Relaxed crystal structures

Cs2IrF6 (P-3m1), relaxed in r2SCAN:
{"group": "P-3m1", "cell": {"a": 6.24, "c": 4.988}, "sites": [["Ir", "1a", 0, 0, 0], ["Cs", "2d", "1/3", "2/3", 0.7075], ["F", "6i", 0.1504, -0.1504, 0.2165]]}

Cs2KIrF6 (Fm-3m), relaxed in r2SCAN:
{"group": "Fm-3m", "cell": {"a": 9.1}, "sites": [["Ir", "4a", 0, 0, 0], ["K", "4b", 0.5, 0.5, 0.5], ["Cs", "8c", 0.25, 0.25, 0.25], ["F", "24e", 0.2218, 0, 0]]}

Cs2AgIrF6 (Fm-3m), relaxed in r2SCAN:
{"group": "Fm-3m", "cell": {"a": 8.896}, "sites": [["Ir", "4a", 0, 0, 0], ["Ag", "4b", 0.5, 0.5, 0.5], ["Cs", "8c", 0.25, 0.25, 0.25], ["F", "24e", 0.228, 0, 0]]}

ScIrF6 (R-3), relaxed in r2SCAN:
{"group": "R-3", "cell": {"a": 5.149, "c": 14.087}, "sites": [["Ir", "3a", 0, 0, 0], ["Sc", "3b", 0, 0, 0.5], ["F", "18f", 0.3696, 0.0028, 0.2498]]}

BiIrF6 (R-3), relaxed in r2SCAN:
{"group": "R-3", "cell": {"a": 5.221, "c": 15.183}, "sites": [["Bi", "3a", 0, 0, 0], ["Ir", "3b", 0, 0, 0.5], ["F", "18f", 0.0116, 0.3129, 0.4205]]}

LiPbIrF6 (P312), relaxed in r2SCAN:
{"group": "P312", "cell": {"a": 5.289, "c": 5.333}, "sites": [["Pb", "1a", 0, 0, 0], ["Ir", "1d", "1/3", "2/3", 0.5], ["Li", "1f", "2/3", "1/3", 0.5], ["F", "6l", 0.3571, 0.9963, 0.2928]]}

LiTl2IrF6 (P-3m1), relaxed in r2SCAN:
{"group": "P-3m1", "cell": {"a": 5.848, "c": 5.225}, "sites": [["Ir", "1a", 0, 0, 0], ["Li", "1b", 0, 0, 0.5], ["Tl", "2d", "1/3", "2/3", 0.7344], ["F", "6i", 0.1508, -0.1508, 0.2518]]}

NaPbIrF6 (P312), relaxed in r2SCAN:
{"group": "P312", "cell": {"a": 5.582, "c": 5.195}, "sites": [["Pb", "1a", 0, 0, 0], ["Ir", "1d", "1/3", "2/3", 0.5], ["Na", "1f", "2/3", "1/3", 0.5], ["F", "6l", 0.3394, 0.9673, 0.2798]]}

AgPbIrF6 (P312), relaxed in r2SCAN:
{"group": "P312", "cell": {"a": 5.903, "c": 4.837}, "sites": [["Pb", "1a", 0, 0, 0], ["Ir", "1d", "1/3", "2/3", 0.5], ["Ag", "1f", "2/3", "1/3", 0.5], ["F", "6l", 0.3277, 0.9499, 0.2719]]}

LiPbIrF6 (R3), relaxed in r2SCAN:
{"group": "R3", "cell": {"a": 5.704, "c": 13.152}, "sites": [["Ir", "3a", 0, 0, 0], ["Li", "3a", 0, 0, 0.507], ["Pb", "3a", 0, 0, 0.2607], ["F", "9b", 0.4395, -0.0041, 0.2526], ["F", "9b", 0.5618, 1.0141, 0.7435]]}

LiPbIrF6 (I-4), relaxed in r2SCAN:
{"group": "I-4", "cell": {"a": 5.502, "c": 8.12}, "sites": [["Ir", "2a", 0, 0, 0], ["Li", "2b", 0, 0, 0.5], ["Pb", "2c", 0, 0.5, 0.25], ["F", "4e", 0, 0, 0.2478], ["F", "8g", 0.3048, 0.2006, 0.9974]]}
